Relaxed structures from a DFT study of an O vacancy near the interface of amorphous HfO2 on amorphous InGaZn4O7

They can include metastable forms and reference structures, such as a clean host or a free molecule. Learned potentials proposed many of the starting structures, and made any amorphous part.

A periodic cell (Ga22Hf80In22O313Zn88, charge +2), relaxed in HSE06:
525
Lattice="11 11 0 -11 11 0 0 0 26.5684" pbc="T T T"
O -6.58 8.613 0.093
O 4.403 8.619 0.104
O -0.04 7.121 0.528
O -0.052 18.107 0.537
O 2.961 6.489 0.635
O 2.966 17.474 0.63
In 1.479 2.517 0.839
O -1.268 20.498 0.849
O -4.205 8.974 0.88
O 6.791 8.974 0.895
O -1.269 9.503 0.858
In 1.475 13.514 0.852
Zn 0.179 21.79 1.031
Zn -3.644 7.103 1.103
Zn 0.169 10.797 1.051
Zn -3.653 18.102 1.101
O -4.819 5.546 1.309
O -4.825 16.543 1.289
Zn -8.125 8.384 1.377
Zn 2.872 8.387 1.393
O -9.108 9.984 1.447
Zn -5.109 12.805 1.419
Zn 5.898 12.799 1.432
O 1.316 4.48 1.463
O 1.878 9.982 1.463
In -2.999 10.519 1.535
O -5.827 10.985 1.477
O 5.156 10.986 1.498
O 1.298 15.479 1.471
In 8.003 10.513 1.553
Zn 4.421 6.009 1.942
Zn 4.421 17.006 1.944
O -0.129 1.587 1.994
O -0.132 12.589 2.015
Zn -0.818 7.919 2.177
Zn -7.664 11.079 2.162
Zn 3.32 11.077 2.183
O -3.178 12.448 2.223
Zn -0.825 18.908 2.185
O 7.821 12.437 2.259
Zn -5.434 9.178 2.462
Zn 5.563 9.177 2.475
O -8.376 12.874 2.472
O 2.617 12.877 2.49
O -5.639 14.257 2.549
O 5.372 14.247 2.578
Ga -1.694 2.362 2.749
O -2.114 4.12 2.687
Zn -4.093 4.365 2.706
O -2.121 15.121 2.7
Zn -4.101 15.37 2.702
O -2.561 7.248 2.773
O -6.737 7.833 2.804
O 4.264 7.83 2.814
Ga -1.701 13.364 2.754
O -2.571 18.242 2.784
Zn 1.477 5.181 3.22
Zn 1.469 16.18 3.229
O -3.935 9.976 3.548
O 3.458 5.464 3.621
O 7.06 9.966 3.566
O 3.452 16.463 3.619
Zn 0.985 1.855 3.715
O 0.114 6.504 3.657
Zn 0.979 12.865 3.737
In -7.27 14.229 3.737
In 3.727 14.228 3.75
O 0.102 17.501 3.669
O -0.709 9.165 3.903
O -0.729 20.16 3.923
O -7.015 10.567 4.006
O 3.977 10.572 4.024
In -1.969 5.706 4.121
In -1.977 16.7 4.139
O 1.728 3.541 4.436
Zn -2.772 8.686 4.417
Zn 8.208 8.656 4.418
Zn -5.222 11.224 4.39
Zn 5.775 11.216 4.409
O -1.038 1.871 4.481
Ga 3.692 7.133 4.505
O -1.043 12.877 4.49
O 1.724 14.549 4.453
Ga 3.694 18.133 4.495
O -3.928 4.88 4.623
O 2.21 8.346 4.607
O -3.943 15.889 4.619
O 2.203 19.337 4.605
Zn -0.84 10.936 4.707
Zn 10.137 10.934 4.719
Ga 0.418 7.938 4.777
Ga 0.408 18.935 4.791
O -5.988 13.094 5.031
O 4.999 13.08 5.046
O -9.72 11.309 5.095
O 1.271 11.314 5.131
Ga -8.266 10.035 5.178
Ga 2.732 10.039 5.201
Zn -4.645 14.384 5.529
Zn 6.345 14.374 5.504
O -2.734 7.197 5.657
O -5.949 7.413 5.679
O 5.048 7.421 5.689
O -2.743 18.186 5.687
Zn 1.011 4.659 5.938
O -0.986 4.949 5.854
O -0.991 15.951 5.877
Zn 1.008 15.658 5.96
Zn -1.453 3.051 6.085
Zn -4.489 6.151 6.081
O -2.093 10.417 6.082
O 8.9 10.441 6.121
Zn -1.453 14.05 6.1
Zn -4.499 17.155 6.089
O 2.273 6.036 6.416
O -4.994 10.865 6.372
O 6.005 10.864 6.394
O 2.274 17.033 6.426
O 0.056 7.937 6.569
O 0.047 18.925 6.584
Ga 1.185 1.336 6.66
Ga 1.162 12.338 6.699
O -3.243 13.425 6.731
O 7.753 13.429 6.741
Zn -5.657 9.001 6.756
Zn 5.342 9 6.782
Zn -6.342 12.322 6.762
Zn 4.644 12.31 6.78
O 0.426 2.961 6.934
O -7.691 9.544 6.889
O 3.311 9.556 6.908
Ga -3.306 11.513 6.909
Ga 7.676 11.522 6.95
O -5.63 15.543 6.93
O 5.339 15.522 6.906
O 0.421 13.975 6.967
In -1.551 6.567 7.311
In -1.554 17.548 7.346
Zn -0.825 9.568 7.36
O -8.151 12.149 7.425
Zn -0.846 20.553 7.36
Zn 3.683 5.279 7.504
O 2.831 12.152 7.453
Zn 3.675 16.269 7.52
Zn 1.918 18.575 7.63
O 0.17 0.229 7.729
Zn 1.886 7.57 7.652
O 0.101 11.282 7.772
O -3.385 5.533 7.978
O -3.358 16.516 8.055
O -4.68 8.345 8.366
O 6.334 8.346 8.382
In 6.573 14.663 8.423
Ga -8.354 10.444 8.474
Ga 2.634 10.444 8.497
O -5.768 13.042 8.504
O 5.233 13.028 8.512
In -4.417 14.663 8.476
Zn 0.627 3.89 8.728
O -0.34 5.58 8.734
O -1.61 8.397 8.736
O -3.279 11.25 8.704
O 7.705 11.266 8.757
Zn 0.619 14.881 8.772
O -0.341 16.575 8.793
O -1.617 19.38 8.762
O 2.595 4.13 8.932
O 3.491 6.887 8.906
O 1.435 9.068 8.878
O 3.505 17.885 8.918
O 1.491 20.031 8.892
O 2.586 15.135 8.96
Zn -7.683 13.345 9.221
Zn 3.3 13.341 9.225
Ga 0.239 0.898 9.449
Zn -6.383 8.375 9.472
Zn 4.622 8.358 9.475
Zn -5.223 11.511 9.513
Ga 0.211 11.916 9.508
In -4.286 6.465 9.59
O -6.814 10.266 9.607
O 4.175 10.251 9.618
Zn 5.729 11.523 9.6
In -4.266 17.45 9.66
O -0.325 2.567 9.801
In -3.275 9.349 9.759
In 7.699 9.346 9.803
O -8.964 11.753 9.844
O 2.018 11.75 9.87
O -0.32 13.592 9.899
O -5.636 15.873 10.075
O 5.344 15.905 10.053
In -0.106 8.996 10.346
In -0.08 19.893 10.293
O 10.134 10.834 10.396
Zn 8.23 12.363 10.437
O 7.351 14.129 10.405
In 3.31 5.492 10.468
Ga -0.763 5.948 10.457
O -0.955 10.942 10.499
Zn -2.674 12.307 10.489
O -3.62 14.068 10.469
In 3.305 16.503 10.484
Ga -0.759 16.882 10.529
O -2.618 6.126 10.875
O -4.933 7.99 10.868
O 6.041 7.987 10.879
O -4.107 10.985 11.005
O -2.602 17.08 10.958
O 0.473 7.147 11.086
O 6.888 10.981 11.083
O -6.988 13.119 11.091
O 4.052 13.096 11.06
O 0.477 18.104 11.163
O -2.043 8.816 11.432
Zn -5.432 14.309 11.418
Zn 5.56 14.346 11.354
In -7.706 11.018 11.53
In 3.313 10.996 11.543
O -2.093 19.859 11.5
Zn -2.616 4.291 11.639
O -0.629 4.558 11.691
Zn -2.604 15.222 11.731
Zn -0.278 2.64 11.75
O -0.609 15.524 11.793
Zn -0.304 13.571 11.869
O -9.394 9.812 11.995
O 1.587 9.804 11.952
O 2.218 4.672 12.062
O 3.691 6.912 12.125
O 2.288 15.624 12.117
Zn 2.011 7.933 12.156
Zn 9.432 10.616 12.232
O 3.733 17.911 12.161
Zn 2.057 18.964 12.22
O 9.06 12.599 12.292
Zn 2.64 2.758 12.361
Zn 2.757 13.705 12.43
Zn -2.737 7.409 12.54
Ga -5.801 7.992 12.531
Zn -1.886 10.482 12.464
O -1.94 12.554 12.526
Ga 5.144 7.978 12.569
O -6.327 9.756 12.611
O 4.686 9.764 12.6
Zn -2.716 18.388 12.574
Zn -4.753 10.922 12.813
Zn 6.356 10.797 12.927
O 0.959 1.879 12.996
O 1.045 12.822 13.03
Zn 0.415 5.522 13.084
Zn 0.532 16.49 13.092
O 5.135 15.029 13.164
O -5.938 15.107 13.174
O -4.489 7.13 13.544
O 6.504 7.061 13.458
O -7.409 11.955 13.505
O 3.728 11.988 13.477
O -2.867 4.132 13.578
Zn 3.392 5.249 13.598
Zn 0.962 10.829 13.631
O -4.669 12.742 13.588
Zn 3.496 16.196 13.602
O -3.428 9.883 13.733
Zn -9.94 10.901 13.72
O -2.872 15.05 13.672
O -1.432 6.595 13.774
O 1.357 7.175 13.813
O 6.557 12.626 13.776
Ga 8.275 13.3 13.863
O -1.423 17.662 13.889
O 1.435 18.125 13.854
O -0.787 20.985 13.879
Zn -4.557 5.11 13.999
O -0.781 9.955 14.034
Ga -2.925 13.2 13.967
Zn -4.56 16.108 14.014
O 7.145 9.616 14.281
Zn -0.231 19.139 14.338
O 2.86 3.305 14.361
Zn -0.338 8.1 14.352
O 2.992 14.259 14.479
Zn -6.966 10.339 14.599
Hf -6.314 13.375 14.612
O -0.161 4.31 14.688
Zn 4.048 10.329 14.653
Hf 4.837 13.254 14.664
O -0.09 15.237 14.682
O 4.467 8.294 14.762
O -6.467 8.383 14.91
Hf 1.057 2.742 14.981
O -8.833 9.757 14.99
O 2.123 9.914 14.986
Hf 1.149 13.716 14.978
O 9.314 12.543 15.18
Hf 8.726 10.356 15.34
Hf -1.811 5.326 15.355
Hf 2.545 7.818 15.43
Hf -2.42 10.133 15.447
Hf -1.735 16.275 15.367
O 3.068 5.859 15.47
Hf 6.48 7.883 15.525
O 3.255 16.832 15.457
Hf 2.586 18.763 15.519
O -10.05 11.912 15.64
O -2.55 12.257 15.566
O -3.732 16.926 15.63
O -3.892 5.835 15.71
Hf -4.595 7.815 15.654
O 0.592 12.02 15.726
O -2.436 8.072 15.904
O 4.792 11.742 16.035
O -6.163 11.844 15.991
O -5.906 14.85 16.016
O 5.142 14.765 16.071
O -2.549 19.366 16.08
O 0.6 8.085 16.174
O 0.634 18.966 16.192
O -2.773 3.749 16.256
O -2.755 14.802 16.323
O -4.311 9.762 16.394
O 7.542 11.485 16.542
O -0.79 21.017 16.608
O 1.84 3.345 16.791
O -0.976 10 16.816
O 1.823 14.322 16.827
Hf -9.745 10.32 16.896
Hf 1.133 10.361 16.854
O 5.377 6.606 17.022
O 5.866 9.143 17.005
Hf 3.399 15.549 17.023
Hf 3.375 4.688 17.107
O -1.166 5.966 17.151
O -5.632 7.037 17.178
O 2.859 8.779 17.22
Hf 8.772 13.047 17.237
O -1.184 17.048 17.155
O -8.177 8.784 17.33
Hf -2.199 13.188 17.437
Hf -4.412 15.791 17.39
Hf -0.972 19.075 17.427
Hf -4.355 4.607 17.456
Hf -0.881 7.953 17.51
Hf -5.175 11.172 17.584
Hf 5.863 11.104 17.671
O 2.012 11.685 18.021
O -0.739 3.476 18.093
O -8.988 11.703 18.082
O -0.735 14.527 18.15
Hf 4.454 7.977 18.179
O 2.872 17.115 18.228
O -0.782 1.006 18.277
O 2.977 6.243 18.346
O -0.683 12.036 18.285
O -3.282 11.51 18.366
O 7.281 13.867 18.362
O -3.748 14.011 18.408
Hf 0.948 2.306 18.487
Hf -6.893 7.766 18.513
Hf 0.975 13.278 18.503
O -6.127 15.274 18.49
O 4.872 15.333 18.487
O 0.294 9.398 18.678
O -6.11 9.834 18.724
O 0.244 20.4 18.669
O -3.314 5.789 18.753
O -2.329 8.653 18.827
O -3.325 16.895 18.771
O -2.297 19.684 18.891
O 4.756 9.908 18.974
O 7.548 11.344 19
O -5.841 12.496 19.148
O 2.317 3.81 19.197
Hf -1.425 5.076 19.2
O 5.103 12.515 19.209
Hf -1.453 16.164 19.224
O 0.271 6.857 19.275
O 2.344 14.746 19.262
Hf -1.562 10.561 19.419
O 0.346 17.858 19.399
Hf 9.39 10.595 19.568
O 5.615 7.454 19.831
O -5.365 7.404 19.882
Hf 1.847 5.693 20.073
Hf 4.223 14.231 20.095
Hf -6.848 14.251 20.072
Hf 1.836 16.586 20.109
Hf -3.333 7.674 20.274
Hf 7.647 7.696 20.28
Hf -3.824 13.078 20.321
Hf 1.057 19.708 20.344
O -2.305 3.618 20.415
Hf 1.092 8.802 20.393
Hf -6.617 10.921 20.41
Hf 7.257 12.981 20.383
O -2.37 14.719 20.426
O 2.892 18.548 20.392
O 0.718 1.968 20.496
O -8.553 10.225 20.471
O 2.402 10.341 20.55
O 0.65 13.006 20.514
O 2.746 7.584 20.635
Hf 4.366 10.989 20.559
O -2.044 12.155 20.608
O -0.012 4.666 20.707
O -0.043 15.663 20.731
O -1.995 6.399 20.917
O 9.051 12.115 20.859
O -1.986 17.442 20.926
O -0.139 10.368 21.006
O -0.063 21.317 21.049
O -7.603 12.577 21.114
O -5.141 14.431 21.104
O 5.932 14.446 21.097
O 3.556 4.978 21.163
O -2.629 9.519 21.178
O -4.768 11.439 21.222
O 3.356 12.683 21.196
O 3.59 16.005 21.187
O 8.394 9.509 21.265
O 6.178 11.507 21.418
Hf -0.877 2.719 21.538
Hf -0.993 13.717 21.528
Hf -6.253 7.381 21.718
Hf 4.698 7.418 21.666
O -6.262 9.46 21.802
Hf -9.363 11.629 21.81
Hf 1.587 11.734 21.83
O 4.694 9.469 21.91
O -0.038 7.995 22.034
O 6.71 8.016 22.15
O -0.031 19 22.073
O -4.257 7.999 22.152
O 1.402 5.949 22.302
O 1.435 16.993 22.265
Hf -0.773 5.883 22.464
Hf -0.775 16.887 22.464
O 5.756 5.899 22.602
O -3.181 13.5 22.567
O -5.231 5.899 22.671
Hf -4.398 10.059 22.661
Hf 6.575 10.056 22.747
O 7.795 13.488 22.659
Hf -1.099 9.85 22.806
Hf -1.13 20.858 22.815
O -0.096 1.145 22.907
O -0.171 12.173 22.896
Hf -4.44 15.093 22.949
O 1.773 3.285 22.968
O -9.246 9.705 22.979
O 1.618 9.737 22.969
O 1.75 14.302 22.976
Hf 6.567 15.068 22.981
Hf 2.979 4.719 23.135
Hf 2.983 15.708 23.144
O -0.684 3.93 23.165
O -0.708 14.929 23.159
O 3.558 7.245 23.342
O 3.541 18.287 23.339
O -2.706 5.487 23.43
Hf 1.535 7.716 23.446
O -2.719 16.499 23.408
O -2.701 10.895 23.469
Hf 1.506 18.723 23.503
O 8.289 10.88 23.551
O -6.358 14.512 23.614
O 4.636 14.5 23.629
O -8.615 12.001 23.748
O -2.151 8.28 23.763
O 2.332 12.019 23.777
O -2.172 19.282 23.784
Hf -3.863 7.088 24.098
O -5.242 11.595 24.119
Hf -3.884 18.088 24.085
O 5.736 11.578 24.215
O -0.039 6.731 24.449
O -4.946 8.893 24.449
Hf 0.586 2.453 24.465
O 6.042 8.881 24.495
Hf 0.548 13.47 24.472
O -0.066 17.697 24.463
Hf -3.241 12.492 24.604
Hf 7.77 12.505 24.644
O -0.209 9.676 24.704
O -0.15 20.601 24.662
Hf -6.916 12.897 24.812
O 2.44 16.7 24.843
Zn -1.822 4.116 24.882
O 2.462 5.678 24.863
Hf 4.06 12.9 24.855
O -3.791 14.57 24.905
Zn -1.843 15.131 24.875
Hf -9.111 10.436 24.98
Hf 1.84 10.445 24.985
O -1.454 13.092 25.049
O 7.216 14.578 24.963
O -1.428 2.084 25.053
O -5.39 6.122 25.248
O 5.601 6.108 25.22
O 2.167 8.427 25.246
O 2.166 19.417 25.298
Hf -7.082 7.157 25.454
Hf 3.917 7.163 25.452
O 2.435 2.877 25.596
Hf -1.135 8.114 25.632
O 2.409 13.91 25.603
Hf -1.151 19.099 25.638
O 0.024 4.09 25.718
O -7.286 11.026 25.698
O 3.668 11.035 25.723
O -0.005 15.098 25.72
O -2.795 7.021 25.898
O -2.807 17.997 25.894
O 0.839 0.867 26.011
Hf -5.414 10.169 26.027
O 0.818 11.89 26.035
Hf 5.562 10.191 26.057
O -3.683 11.347 26.234
Zn -5.066 15.398 26.231
O 7.299 11.373 26.29
O -5.821 13.578 26.316
Zn 5.936 15.404 26.257
Hf 1.103 5.639 26.404
O 5.142 13.597 26.352
Hf 1.093 16.632 26.408
